Relaxed structures from a DFT study of H on P's site in free-standing monolayer phosphorene

They can include metastable forms and reference structures, such as a clean host or a free molecule. Learned potentials proposed many of the starting structures, and made any amorphous part.

A slab (HP143, charge -2), relaxed in HSE06:
144
Lattice="19.7035 0 0 0 27.4992 0 0 0 18" pbc="T T F"
P 1.637 25.553 7.83
P 18.101 25.57 7.846
P 9.878 27.048 7.839
P 13.165 27.059 7.839
P 4.916 2.714 7.948
P 8.199 2.751 7.881
P 11.488 2.763 7.869
P 14.789 2.778 7.872
P 9.837 4.223 7.915
P 13.135 4.223 7.927
P 16.395 4.3 7.913
P 0.014 22.499 7.936
P 6.58 22.454 7.944
P 9.87 22.454 7.939
P 4.933 25.582 7.885
P 8.233 25.581 7.866
P 11.526 25.583 7.86
P 14.843 25.632 7.911
P 0.022 26.993 7.857
P 3.281 27.038 7.865
P 6.586 27.041 7.861
P 16.497 27.089 7.912
P 3.228 4.128 8.036
P 19.693 4.141 8.043
P 6.541 4.201 7.954
P 4.908 7.303 8.039
P 8.195 7.328 8.015
P 11.483 7.343 7.999
P 14.753 7.319 8.015
P 9.834 8.8 8.045
P 13.124 8.813 8.04
P 0.004 17.92 8.049
P 9.859 17.901 8.049
P 1.644 21.024 8.002
P 4.925 20.999 7.996
P 8.225 20.989 7.985
P 11.522 20.999 7.989
P 14.811 21.015 8.003
P 18.079 21.035 8.007
P 3.293 22.481 7.961
P 13.161 22.472 7.953
P 16.44 22.501 7.972
P 1.607 2.638 8.106
P 17.999 2.741 8.082
P 1.631 7.276 8.067
P 18.051 7.268 8.059
P 19.691 8.74 8.079
P 3.259 8.759 8.075
P 6.542 8.781 8.056
P 16.422 8.756 8.06
P 1.635 11.871 8.095
P 4.916 11.879 8.091
P 8.201 11.885 8.083
P 11.488 11.884 8.084
P 14.778 11.874 8.085
P 18.059 11.869 8.091
P 3.272 13.343 8.095
P 6.557 13.349 8.092
P 13.137 13.344 8.089
P 16.422 13.341 8.092
P 19.699 13.339 8.094
P 9.845 13.352 8.089
P 4.921 16.446 8.078
P 8.212 16.438 8.073
P 11.504 16.437 8.073
P 14.793 16.446 8.078
P 18.069 16.45 8.08
P 1.642 16.45 8.08
P 3.283 17.918 8.054
P 6.57 17.906 8.052
P 13.146 17.907 8.053
P 16.431 17.92 8.055
H 0.767 0.736 9.818
P 6.623 0.375 9.928
P 9.878 0.403 9.902
P 13.145 0.428 9.884
P 8.237 1.855 9.925
P 11.501 1.874 9.912
P 14.802 1.859 9.916
P 3.36 0.342 9.961
P 16.498 0.487 9.985
P 4.976 1.81 9.981
P 16.374 4.949 10.035
P 6.566 4.978 10.047
P 9.845 4.99 10.013
P 13.121 4.993 10.025
P 11.482 6.459 10.049
P 3.295 23.332 10.028
P 6.59 23.33 9.993
P 9.878 23.336 9.987
P 0.018 23.384 10.007
P 13.164 23.354 10.002
P 16.445 23.358 10.039
P 1.67 24.836 9.962
P 4.946 24.789 9.974
P 8.233 24.794 9.954
P 11.515 24.807 9.953
P 14.801 24.826 9.995
P 18.082 24.852 9.976
P 18.024 2.016 10.111
P 19.688 4.945 10.118
P 3.281 4.963 10.105
P 1.627 6.423 10.131
P 4.918 6.438 10.097
P 18.032 6.408 10.12
P 8.202 6.45 10.066
P 14.76 6.461 10.069
P 6.557 9.576 10.143
P 9.841 9.582 10.137
P 13.12 9.58 10.134
P 16.409 9.559 10.146
P 0.008 18.777 10.12
P 3.285 18.773 10.12
P 6.575 18.76 10.114
P 9.865 18.758 10.11
P 13.152 18.763 10.115
P 16.438 18.777 10.121
P 1.647 20.248 10.109
P 4.936 20.233 10.093
P 8.222 20.224 10.082
P 11.507 20.227 10.084
P 14.79 20.238 10.097
P 18.076 20.251 10.112
P 1.699 1.759 10.165
P 3.275 9.568 10.157
P 19.693 9.558 10.159
P 1.629 11.033 10.167
P 4.913 11.043 10.162
P 8.197 11.048 10.153
P 14.774 11.037 10.155
P 18.052 11.028 10.163
P 11.482 11.054 10.155
P -0.001 14.172 10.17
P 3.279 14.174 10.17
P 6.564 14.174 10.167
P 9.851 14.171 10.165
P 13.14 14.169 10.165
P 16.424 14.17 10.168
P 1.638 15.645 10.167
P 4.922 15.643 10.162
P 8.209 15.641 10.158
P 11.497 15.637 10.157
P 14.782 15.639 10.162
P 18.064 15.643 10.166

A slab (HP143), relaxed in HSE06:
144
Lattice="19.7035 0 0 0 27.4992 0 0 0 18" pbc="T T F"
P 16.293 26.853 7.502
P 18.172 2.689 7.713
P 14.632 25.418 7.659
P 18.037 25.515 7.655
P 13.086 26.994 7.705
P 11.555 2.713 7.838
P 14.862 2.715 7.773
P 14.729 20.999 7.827
P 13.065 22.452 7.81
P 16.372 22.475 7.818
P 11.401 25.575 7.795
P 9.795 27.078 7.848
P 19.394 27.239 7.84
P 8.263 2.719 7.947
P 16.534 4.143 7.92
P 9.909 4.183 7.921
P 13.206 4.179 7.871
P 11.508 11.861 7.95
P 0.012 13.322 7.95
P 6.575 13.323 7.949
P 9.863 13.328 7.941
P 13.148 13.33 7.938
P 16.433 13.325 7.942
P 1.628 16.449 7.921
P 4.902 16.45 7.925
P 8.177 16.449 7.919
P 11.466 16.445 7.907
P 14.759 16.444 7.9
P 18.05 16.446 7.907
P 3.264 17.922 7.917
P 6.537 17.923 7.911
P 9.819 17.914 7.9
P 13.111 17.911 7.885
P 16.403 17.912 7.883
P 19.689 17.917 7.9
P 11.413 20.997 7.851
P 18.05 21.045 7.855
P 1.617 21.069 7.901
P 4.847 21.103 7.924
P 8.123 21.053 7.89
P 6.5 22.55 7.915
P 9.786 22.493 7.856
P 19.682 22.532 7.884
P 3.214 22.583 7.929
P 8.116 25.641 7.898
P 0.102 4.14 8.027
P 6.621 4.188 7.997
P 1.677 7.256 8.017
P 4.972 7.288 7.988
P 8.257 7.289 7.965
P 11.544 7.277 7.955
P 14.833 7.263 7.961
P 18.103 7.261 7.998
P 0.039 8.728 8
P 3.309 8.735 8.002
P 13.193 8.735 7.967
P 16.467 8.735 7.977
P 6.613 8.761 7.97
P 9.904 8.752 7.963
P 1.653 11.851 7.969
P 4.935 11.853 7.965
P 8.223 11.859 7.956
P 14.791 11.859 7.952
P 18.075 11.854 7.961
P 3.292 13.322 7.953
P 4.785 25.766 8.027
P 6.511 27.154 7.988
P 5.004 2.7 8.077
P 3.343 4.142 8.061
P 1.472 25.944 8.165
P 3.199 27.311 8.199
P 1.715 2.669 8.283
P 18.381 1.177 9.378
P 16.439 0.153 9.559
P 13.224 0.319 9.785
P 14.919 1.742 9.77
P 14.698 24.769 9.794
P 17.968 24.825 9.795
P 9.938 0.382 9.926
P 11.612 1.816 9.881
P 16.39 18.763 9.948
P 11.45 20.219 9.941
P 14.742 20.226 9.921
P 18.027 20.234 9.938
P 9.797 23.324 9.929
P 13.072 23.293 9.876
P 16.355 23.329 9.875
P 11.448 24.779 9.885
P 8.33 1.876 10.016
P 13.197 4.931 9.975
P 16.483 4.913 10.024
P 9.92 4.974 10.011
P 11.573 6.423 10.019
P 14.841 6.388 10.022
P 8.296 6.467 10.041
P 6.602 9.581 10.047
P 9.887 9.577 10.039
P 13.169 9.572 10.04
P 16.444 9.575 10.049
P 4.954 11.047 10.048
P 8.244 11.049 10.038
P 11.528 11.044 10.03
P 14.804 11.046 10.034
P 18.083 11.045 10.045
P 3.278 14.169 10.02
P 6.563 14.167 10.017
P 9.849 14.173 10.01
P 13.133 14.176 10.005
P 16.416 14.176 10.008
P 19.698 14.173 10.016
P 1.636 15.64 10.004
P 4.92 15.637 10.007
P 8.201 15.638 10.001
P 11.487 15.644 9.992
P 14.773 15.646 9.987
P 18.056 15.644 9.993
P 3.247 18.764 9.988
P 6.521 18.77 9.98
P 9.805 18.755 9.97
P 13.101 18.756 9.952
P 19.669 18.766 9.967
P 1.606 20.233 9.974
P 4.879 20.241 9.99
P 8.166 20.231 9.967
P 3.18 23.416 10.012
P 6.5 23.364 9.994
P 19.607 23.368 9.955
P 8.167 24.809 9.969
P 6.676 0.424 10.076
P 0.017 4.962 10.095
P 3.372 5.028 10.107
P 6.641 5.018 10.07
P 1.674 6.437 10.098
P 18.081 6.431 10.075
P 5.004 6.5 10.071
P 0.023 9.577 10.066
P 3.31 9.579 10.07
P 1.664 11.047 10.054
P 4.858 24.846 10.056
P 1.512 24.872 10.12
P 5.095 1.939 10.175
P 3.401 0.55 10.301
H 0.808 1.265 10.498
P 1.91 2.156 10.461

A slab (HP143, charge -1, net moment 1 μB), relaxed in HSE06:
144
Lattice="19.7035 0 0 0 27.4992 0 0 0 18" pbc="T T F"
P 13.13 27.021 7.748
P 16.396 27.007 7.742
P 8.224 2.731 7.848
P 11.507 2.74 7.797
P 14.797 2.742 7.792
P 13.152 4.205 7.843
P 14.758 25.534 7.779
P 8.188 25.586 7.842
P 11.476 25.568 7.8
P 18.088 25.602 7.806
P 9.842 27.044 7.796
P 4.956 2.695 7.941
P 18.047 2.682 7.858
P 6.572 4.188 7.903
P 9.861 4.204 7.853
P 16.444 4.213 7.856
P 4.934 7.292 7.938
P 8.218 7.308 7.917
P 11.504 7.307 7.911
P 14.787 7.286 7.928
P 6.57 8.77 7.942
P 9.862 8.775 7.935
P 13.153 8.766 7.94
P 11.49 16.438 7.947
P 14.779 16.442 7.948
P 6.558 17.909 7.944
P 9.844 17.904 7.937
P 13.133 17.906 7.933
P 16.42 17.913 7.937
P 19.701 17.917 7.946
P 4.895 21.037 7.933
P 8.185 21.009 7.908
P 11.48 20.994 7.894
P 14.78 21.01 7.898
P 18.07 21.043 7.918
P 1.631 21.051 7.937
P 3.266 22.523 7.938
P 6.55 22.488 7.902
P 9.838 22.464 7.871
P 13.123 22.462 7.864
P 16.413 22.493 7.891
P 19.701 22.524 7.918
P 4.879 25.644 7.92
P 6.561 27.07 7.873
P 0.027 4.102 7.967
P 3.279 4.125 7.973
P 1.646 7.26 7.966
P 18.072 7.263 7.954
P 0.008 8.731 7.968
P 3.276 8.742 7.966
P 16.438 8.742 7.953
P 1.642 11.859 7.971
P 4.923 11.863 7.966
P 8.21 11.869 7.958
P 11.497 11.869 7.956
P 14.783 11.863 7.959
P 18.066 11.859 7.966
P 0.002 13.328 7.969
P 3.28 13.33 7.969
P 6.564 13.333 7.964
P 9.853 13.337 7.959
P 13.142 13.334 7.959
P 16.426 13.33 7.963
P 1.637 16.447 7.96
P 4.914 16.444 7.959
P 8.199 16.439 7.951
P 18.062 16.446 7.954
P 3.276 17.916 7.951
P 1.588 25.699 7.953
P 3.258 27.139 7.985
P 19.625 27.127 7.96
P 1.663 2.63 8.126
P 13.155 0.386 9.807
P 16.422 0.363 9.8
P 18.151 1.644 9.78
P 14.798 1.833 9.83
P 11.529 1.851 9.844
P 6.656 0.394 9.943
P 9.894 0.393 9.86
P 8.276 1.868 9.907
P 9.869 4.984 9.946
P 13.141 4.968 9.943
P 9.848 23.32 9.932
P 13.124 23.321 9.923
P 8.211 24.79 9.928
P 11.486 24.789 9.894
P 14.754 24.797 9.888
P 18.026 24.842 9.914
P 5.044 1.866 10.011
P 16.417 4.941 9.962
P 19.695 4.941 10.032
P 3.318 4.987 10.03
P 6.592 4.995 9.985
P 1.639 6.417 10.036
P 11.511 6.447 9.971
P 14.787 6.428 9.99
P 18.056 6.416 10.022
P 4.949 6.464 10.009
P 8.234 6.459 9.982
P 0.003 9.558 10.044
P 3.288 9.563 10.043
P 6.574 9.57 10.026
P 9.859 9.573 10.021
P 13.14 9.568 10.024
P 16.424 9.559 10.033
P 1.643 11.03 10.046
P 4.928 11.035 10.04
P 8.215 11.041 10.032
P 11.501 11.041 10.03
P 14.785 11.033 10.033
P 18.065 11.028 10.041
P 3.28 14.159 10.044
P 6.564 14.159 10.039
P 9.851 14.16 10.034
P 13.137 14.161 10.034
P 16.42 14.16 10.038
P 19.701 14.16 10.043
P 1.638 15.63 10.04
P 4.922 15.628 10.038
P 8.206 15.627 10.032
P 11.493 15.629 10.028
P 14.778 15.63 10.03
P 18.06 15.631 10.035
P 6.556 18.749 10.014
P 9.843 18.743 10.005
P 13.132 18.747 10.002
P 3.272 18.756 10.022
P 16.417 18.758 10.006
P 19.694 18.759 10.017
P 1.632 20.228 10.016
P 4.916 20.221 10.012
P 8.201 20.214 9.995
P 11.485 20.211 9.985
P 14.77 20.221 9.987
P 18.055 20.231 10.002
P 6.562 23.332 9.967
P 16.403 23.342 9.955
P 3.263 23.351 10.014
P 19.673 23.378 9.988
P 1.621 24.837 10.011
P 4.921 24.803 9.988
P 3.399 0.429 10.079
H 0.805 1.018 10.168
P 1.854 1.965 10.258

A slab (HP143, charge -1, net moment 1 μB), relaxed in HSE06:
144
Lattice="19.7035 0 0 0 27.4992 0 0 0 18" pbc="T T F"
P 16.286 26.856 7.514
P 18.168 2.686 7.731
P 14.628 25.421 7.661
P 18.032 25.521 7.657
P 13.084 26.997 7.713
P 11.554 2.714 7.848
P 14.855 2.713 7.787
P 11.414 21.002 7.831
P 14.726 21.005 7.809
P 18.047 21.051 7.835
P 9.789 22.497 7.84
P 13.063 22.458 7.8
P 16.369 22.479 7.808
P 11.402 25.579 7.794
P 9.798 27.081 7.85
P 19.393 27.241 7.847
P 16.528 4.14 7.932
P 9.911 4.184 7.928
P 13.203 4.179 7.884
P 1.654 11.85 7.948
P 4.938 11.851 7.942
P 8.226 11.857 7.934
P 11.508 11.858 7.931
P 14.788 11.857 7.935
P 18.073 11.853 7.943
P 0.011 13.319 7.924
P 3.294 13.319 7.925
P 6.578 13.32 7.92
P 9.864 13.326 7.915
P 13.146 13.327 7.914
P 16.43 13.322 7.918
P 11.466 16.447 7.876
P 14.756 16.447 7.871
P 18.048 16.449 7.876
P 1.628 16.452 7.888
P 4.905 16.452 7.89
P 8.18 16.451 7.884
P 3.265 17.923 7.884
P 6.54 17.923 7.877
P 9.821 17.916 7.868
P 13.109 17.913 7.856
P 16.401 17.914 7.855
P 19.688 17.919 7.869
P 1.617 21.074 7.879
P 4.85 21.108 7.899
P 8.127 21.057 7.865
P 19.68 22.535 7.87
P 3.215 22.586 7.912
P 6.504 22.552 7.896
P 8.121 25.644 7.891
P 8.266 2.721 7.95
P 0.101 4.139 8.032
P 6.626 4.19 7.998
P 1.678 7.255 8.014
P 4.976 7.288 7.982
P 8.26 7.288 7.961
P 11.543 7.275 7.955
P 14.83 7.261 7.965
P 18.101 7.26 7.999
P 0.039 8.725 7.991
P 3.312 8.733 7.99
P 9.906 8.75 7.956
P 13.19 8.732 7.962
P 16.463 8.732 7.973
P 6.617 8.759 7.96
P 4.79 25.768 8.015
P 6.516 27.155 7.984
P 5.008 2.704 8.074
P 3.348 4.146 8.059
P 1.473 25.943 8.157
P 3.202 27.309 8.19
P 1.721 2.674 8.278
P 18.375 1.174 9.395
P 16.435 0.152 9.579
P 13.22 0.316 9.804
P 14.913 1.74 9.79
P 14.696 24.765 9.802
P 17.965 24.819 9.797
P 9.936 0.38 9.94
P 11.609 1.813 9.899
P 9.805 18.752 9.949
P 13.1 18.754 9.933
P 16.388 18.76 9.927
P 19.669 18.764 9.942
P 8.167 20.229 9.948
P 11.449 20.215 9.927
P 14.74 20.223 9.907
P 18.026 20.23 9.92
P 9.796 23.319 9.926
P 13.07 23.289 9.879
P 16.352 23.323 9.875
P 19.607 23.365 9.949
P 11.446 24.773 9.89
P 8.331 1.875 10.027
P 13.194 4.936 9.994
P 16.48 4.918 10.036
P 9.918 4.979 10.026
P 11.571 6.428 10.031
P 14.838 6.393 10.035
P 8.296 6.472 10.049
P 6.604 9.587 10.041
P 9.887 9.583 10.038
P 13.166 9.579 10.039
P 16.443 9.582 10.045
P 1.666 11.051 10.04
P 4.957 11.052 10.035
P 8.245 11.054 10.028
P 11.526 11.05 10.024
P 14.802 11.052 10.027
P 18.082 11.051 10.033
P 3.281 14.174 9.994
P 6.565 14.171 9.994
P 9.848 14.177 9.99
P 13.131 14.181 9.986
P 16.414 14.181 9.986
P 19.698 14.177 9.991
P 1.637 15.642 9.975
P 4.922 15.639 9.979
P 8.202 15.642 9.976
P 11.486 15.647 9.971
P 14.771 15.649 9.965
P 18.056 15.647 9.968
P 3.249 18.762 9.961
P 6.524 18.767 9.955
P 1.607 20.229 9.952
P 4.882 20.237 9.967
P 3.184 23.412 10.002
P 6.503 23.36 9.985
P 4.861 24.841 10.047
P 8.168 24.805 9.967
P 6.678 0.422 10.081
P 0.02 4.967 10.099
P 3.376 5.034 10.111
P 6.643 5.022 10.078
P 1.677 6.441 10.101
P 18.082 6.435 10.08
P 5.007 6.505 10.074
P 0.023 9.584 10.057
P 3.313 9.585 10.059
P 1.514 24.867 10.111
P 5.099 1.936 10.178
P 3.407 0.547 10.296
H 0.813 1.26 10.486
P 1.916 2.151 10.455

A slab (HP143, charge -2), relaxed in HSE06:
144
Lattice="19.7035 0 0 0 27.4992 0 0 0 18" pbc="T T F"
P 11.488 2.744 7.843
P 14.789 2.759 7.845
P 4.917 2.695 7.922
P 8.199 2.732 7.855
P 6.541 4.183 7.903
P 9.837 4.204 7.864
P 13.135 4.204 7.877
P 16.395 4.282 7.86
P 4.908 7.292 7.937
P 8.194 7.317 7.913
P 11.483 7.331 7.898
P 14.753 7.308 7.914
P 16.421 8.746 7.944
P 6.542 8.771 7.939
P 9.834 8.79 7.929
P 13.123 8.803 7.923
P 0.014 22.511 7.947
P 1.635 25.547 7.859
P 4.933 25.576 7.91
P 8.233 25.575 7.891
P 11.526 25.577 7.885
P 14.843 25.626 7.935
P 18.101 25.565 7.874
P 0.022 26.987 7.876
P 3.28 27.031 7.883
P 6.585 27.034 7.877
P 9.877 27.041 7.856
P 13.164 27.052 7.856
P 16.497 27.081 7.929
P 3.229 4.111 7.985
P 19.693 4.124 7.993
P 1.631 7.265 7.965
P 18.05 7.258 7.959
P 3.259 8.749 7.958
P 19.691 8.731 7.962
P 1.635 11.876 7.97
P 4.915 11.885 7.966
P 8.201 11.89 7.959
P 11.487 11.89 7.959
P 14.778 11.88 7.96
P 18.059 11.874 7.966
P 3.272 13.35 7.979
P 16.421 13.348 7.976
P 19.698 13.346 7.977
P 6.556 13.355 7.975
P 9.845 13.359 7.973
P 13.137 13.351 7.973
P 1.641 16.467 8.002
P 4.921 16.463 8.001
P 8.212 16.455 7.997
P 11.504 16.454 7.996
P 14.792 16.463 8.001
P 18.069 16.466 8.002
P 0.004 17.937 7.994
P 3.283 17.935 8
P 6.57 17.923 8
P 9.859 17.918 7.997
P 13.146 17.924 8.001
P 16.43 17.936 8.001
P 1.644 21.036 7.998
P 4.925 21.011 7.993
P 8.224 21.001 7.983
P 11.521 21.011 7.986
P 14.811 21.027 7.999
P 18.079 21.046 8.003
P 3.292 22.492 7.973
P 6.58 22.465 7.958
P 9.87 22.466 7.953
P 13.161 22.483 7.966
P 16.44 22.512 7.983
P 1.607 2.623 8.082
P 17.999 2.725 8.056
H 0.765 0.758 9.836
P 6.624 0.387 9.937
P 9.878 0.415 9.91
P 13.145 0.44 9.892
P 8.236 1.868 9.914
P 11.5 1.887 9.901
P 14.801 1.872 9.904
P 9.845 5.006 9.947
P 3.36 0.355 9.97
P 16.496 0.5 9.992
P 4.976 1.824 9.971
P 3.281 4.981 10.039
P 6.565 4.995 9.982
P 13.12 5.009 9.96
P 16.374 4.966 9.971
P 1.627 6.441 10.042
P 18.032 6.426 10.032
P 4.918 6.455 10.007
P 8.202 6.467 9.977
P 11.482 6.475 9.96
P 14.76 6.478 9.981
P 3.274 9.572 10.034
P 6.557 9.58 10.021
P 9.841 9.586 10.015
P 13.12 9.583 10.012
P 16.409 9.562 10.024
P 19.693 9.561 10.037
P 1.628 11.035 10.041
P 4.913 11.045 10.035
P 14.774 11.039 10.029
P 18.052 11.031 10.036
P 8.197 11.05 10.027
P 11.482 11.057 10.029
P 3.296 23.326 10.048
P 6.59 23.326 10.014
P 9.878 23.332 10.008
P 13.163 23.349 10.023
P 0.017 23.377 10.028
P 1.67 24.83 9.992
P 4.945 24.786 10
P 8.233 24.791 9.98
P 11.514 24.804 9.978
P 14.801 24.822 10.02
P 18.081 24.847 10.005
P 18.023 2.031 10.096
P 19.687 4.964 10.053
P -0.001 14.158 10.061
P 3.278 14.161 10.061
P 6.563 14.16 10.058
P 9.85 14.157 10.057
P 13.14 14.156 10.057
P 16.424 14.157 10.06
P 1.638 15.63 10.077
P 4.921 15.629 10.073
P 8.208 15.627 10.069
P 11.497 15.623 10.068
P 14.782 15.625 10.072
P 18.063 15.629 10.077
P 6.574 18.743 10.076
P 9.865 18.74 10.072
P 13.152 18.746 10.077
P 0.008 18.76 10.08
P 3.284 18.756 10.081
P 16.438 18.759 10.082
P 1.646 20.231 10.094
P 4.935 20.216 10.078
P 8.221 20.207 10.068
P 11.507 20.21 10.07
P 14.79 20.221 10.082
P 18.076 20.234 10.096
P 16.444 23.353 10.058
P 1.704 1.782 10.157

A slab (HP143), relaxed in rev-vdW-DF2:
144
Lattice="19.8523 0 0 0 27.2467 0 0 0 18" pbc="T T F"
P 16.423 26.627 7.523
P 14.959 2.678 7.742
P 18.28 2.665 7.659
P 14.756 25.166 7.689
P 18.183 25.268 7.68
P 13.192 26.762 7.715
P 11.631 2.67 7.81
P 13.29 4.165 7.836
P 11.5 25.315 7.816
P 9.878 26.838 7.847
P 19.562 27.008 7.842
P 8.315 2.672 7.913
P 16.634 4.146 7.872
P 9.971 4.163 7.884
P 4.999 7.205 7.949
P 8.311 7.209 7.928
P 11.623 7.199 7.921
P 14.937 7.186 7.927
P 6.653 8.703 7.941
P 9.97 8.697 7.935
P 13.284 8.681 7.94
P 16.582 8.683 7.946
P 11.593 11.744 7.946
P 14.9 11.744 7.947
P 9.934 13.235 7.95
P 13.245 13.239 7.946
P 16.555 13.233 7.95
P 11.556 16.285 7.938
P 14.875 16.285 7.93
P 18.191 16.284 7.937
P 6.588 17.783 7.949
P 9.896 17.777 7.94
P 13.214 17.775 7.924
P 16.533 17.776 7.923
P 19.843 17.778 7.938
P 8.195 20.837 7.931
P 11.51 20.782 7.897
P 14.854 20.793 7.875
P 18.195 20.839 7.898
P 1.638 20.854 7.945
P 9.871 22.301 7.893
P 13.173 22.264 7.853
P 16.508 22.295 7.868
P 19.844 22.344 7.926
P 8.192 25.37 7.908
P 5.031 2.644 8.041
P 0.094 4.118 7.974
P 3.346 4.097 8.022
P 6.657 4.161 7.955
P 1.681 7.174 7.98
P 18.232 7.185 7.956
P 0.034 8.674 7.969
P 3.325 8.679 7.974
P 1.663 11.732 7.965
P 4.969 11.732 7.962
P 8.283 11.739 7.953
P 18.209 11.738 7.955
P 0.01 13.228 7.957
P 3.315 13.226 7.961
P 6.622 13.227 7.957
P 1.644 16.285 7.952
P 4.943 16.285 7.957
P 8.242 16.286 7.95
P 3.293 17.781 7.955
P 4.891 20.889 7.965
P 3.244 22.393 7.966
P 6.558 22.358 7.951
P 4.837 25.483 8.022
P 6.57 26.904 7.973
P 1.702 2.6 8.247
P 1.492 25.671 8.161
P 3.237 27.056 8.164
P 18.508 1.232 9.414
P 16.567 0.167 9.613
P 13.32 0.321 9.833
P 15.022 1.773 9.802
P 11.689 1.836 9.91
P 14.82 24.576 9.872
P 18.123 24.636 9.87
P 10.008 0.372 9.965
P 8.382 1.885 10.036
P 9.983 4.911 10.02
P 13.287 4.871 9.986
P 16.599 4.852 10.025
P 8.344 6.426 10.05
P 11.649 6.385 10.032
P 14.944 6.352 10.036
P 13.209 18.567 10.043
P 16.522 18.574 10.039
P 11.544 20.053 10.035
P 14.862 20.063 10.015
P 18.172 20.071 10.029
P 9.884 23.098 10.011
P 13.184 23.072 9.963
P 16.495 23.116 9.969
P 19.769 23.149 10.04
P 8.24 24.606 10.036
P 11.545 24.58 9.959
P 6.722 0.403 10.102
P 0 4.888 10.089
P 3.384 4.954 10.112
P 6.679 4.95 10.074
P 1.673 6.386 10.106
P 18.211 6.393 10.077
P 5.026 6.452 10.075
P 0.017 9.462 10.09
P 3.328 9.461 10.096
P 6.646 9.463 10.072
P 9.957 9.462 10.064
P 13.264 9.46 10.066
P 16.563 9.462 10.073
P 1.671 10.956 10.091
P 4.985 10.954 10.087
P 8.3 10.956 10.075
P 11.609 10.955 10.068
P 14.911 10.958 10.07
P 18.215 10.956 10.08
P 3.303 14.012 10.084
P 6.613 14.009 10.081
P 9.924 14.019 10.073
P 13.233 14.024 10.068
P 16.541 14.023 10.071
P 19.847 14.017 10.079
P 1.649 15.508 10.078
P 4.958 15.504 10.081
P 8.262 15.507 10.075
P 11.575 15.516 10.066
P 14.886 15.518 10.06
P 18.194 15.515 10.065
P 3.279 18.571 10.078
P 6.575 18.58 10.07
P 9.885 18.564 10.061
P 19.824 18.575 10.057
P 1.626 20.066 10.066
P 4.92 20.075 10.081
P 8.234 20.066 10.058
P 6.562 23.136 10.073
P 3.216 23.191 10.094
P 4.908 24.645 10.116
P 5.125 1.938 10.188
P 1.539 24.679 10.185
P 3.43 0.514 10.307
H 0.82 1.163 10.477
P 1.895 2.109 10.465

A slab (HP143, charge -1, net moment 1 μB), relaxed in rev-vdW-DF2:
144
Lattice="19.8523 0 0 0 27.2467 0 0 0 18" pbc="T T F"
P 16.42 26.622 7.53
P 14.956 2.673 7.735
P 18.28 2.658 7.664
P 14.753 25.16 7.691
P 18.18 25.265 7.685
P 13.191 26.756 7.714
P 11.63 2.667 7.799
P 13.289 4.161 7.824
P 11.5 25.311 7.811
P 9.88 26.834 7.842
P 19.562 27.002 7.847
P 8.317 2.67 7.901
P 16.631 4.14 7.863
P 6.661 4.16 7.942
P 9.972 4.16 7.87
P 5.002 7.204 7.935
P 8.313 7.208 7.909
P 11.623 7.198 7.901
P 14.937 7.184 7.913
P 18.233 7.184 7.945
P 6.655 8.701 7.923
P 9.972 8.696 7.914
P 13.284 8.679 7.92
P 16.582 8.68 7.931
P 4.971 11.732 7.946
P 8.285 11.739 7.932
P 11.594 11.744 7.925
P 14.9 11.744 7.931
P 18.209 11.738 7.943
P 0.012 13.227 7.945
P 3.317 13.225 7.947
P 6.624 13.225 7.939
P 9.936 13.235 7.93
P 13.245 13.238 7.928
P 16.556 13.233 7.935
P 1.645 16.287 7.944
P 4.945 16.285 7.946
P 8.244 16.287 7.935
P 11.557 16.286 7.923
P 14.875 16.286 7.919
P 18.191 16.286 7.929
P 3.295 17.781 7.95
P 6.59 17.782 7.939
P 9.897 17.776 7.927
P 13.214 17.775 7.914
P 16.533 17.776 7.917
P 19.844 17.778 7.935
P 8.197 20.836 7.924
P 11.512 20.781 7.891
P 14.854 20.793 7.872
P 18.195 20.84 7.899
P 1.64 20.854 7.946
P 9.872 22.299 7.889
P 13.172 22.262 7.851
P 16.507 22.294 7.871
P 19.845 22.343 7.933
P 6.561 22.355 7.948
P 8.195 25.367 7.904
P 5.037 2.643 8.031
P 0.097 4.112 7.966
P 3.352 4.095 8.011
P 1.684 7.173 7.971
P 0.036 8.671 7.955
P 3.328 8.676 7.958
P 1.664 11.733 7.952
P 4.893 20.889 7.962
P 3.246 22.391 7.969
P 4.843 25.478 8.018
P 6.574 26.899 7.969
P 1.708 2.598 8.236
P 1.495 25.664 8.161
P 3.242 27.049 8.157
P 18.502 1.229 9.425
P 16.562 0.167 9.625
P 13.316 0.32 9.839
P 15.016 1.773 9.803
P 11.688 1.835 9.909
P 14.817 24.571 9.883
P 18.12 24.631 9.879
P 10.009 0.372 9.968
P 8.386 1.885 10.034
P 9.985 4.913 10.014
P 13.284 4.872 9.981
P 16.597 4.852 10.018
P 8.348 6.427 10.041
P 11.648 6.386 10.022
P 14.941 6.352 10.03
P 13.208 18.563 10.042
P 16.52 18.571 10.04
P 11.543 20.048 10.036
P 14.86 20.059 10.018
P 18.171 20.065 10.033
P 9.884 23.094 10.015
P 13.182 23.069 9.971
P 16.491 23.113 9.98
P 8.244 24.603 10.04
P 11.544 24.575 9.965
P 6.728 0.403 10.104
P 0.003 4.888 10.081
P 3.39 4.955 10.106
P 6.684 4.952 10.069
P 1.677 6.384 10.101
P 18.211 6.391 10.07
P 5.031 6.453 10.069
P 0.018 9.462 10.08
P 3.332 9.462 10.085
P 6.65 9.463 10.061
P 9.958 9.462 10.052
P 13.262 9.46 10.053
P 16.561 9.462 10.061
P 1.674 10.953 10.083
P 4.99 10.952 10.077
P 8.303 10.955 10.063
P 11.609 10.955 10.056
P 14.909 10.957 10.06
P 18.214 10.955 10.071
P 3.307 14.01 10.076
P 6.617 14.007 10.071
P 9.925 14.016 10.062
P 13.232 14.022 10.059
P 16.539 14.021 10.063
P 19.847 14.016 10.072
P 1.651 15.504 10.073
P 4.962 15.5 10.075
P 8.265 15.504 10.067
P 11.575 15.513 10.058
P 14.885 15.515 10.054
P 18.194 15.511 10.062
P 3.282 18.567 10.08
P 6.579 18.575 10.069
P 9.886 18.559 10.058
P 19.824 18.572 10.06
P 1.627 20.06 10.071
P 4.925 20.07 10.083
P 8.237 20.061 10.059
P 6.567 23.133 10.078
P 19.77 23.148 10.051
P 3.221 23.19 10.103
P 4.914 24.641 10.12
P 5.131 1.937 10.186
P 1.542 24.677 10.19
P 3.438 0.514 10.303
H 0.826 1.158 10.47
P 1.901 2.105 10.458
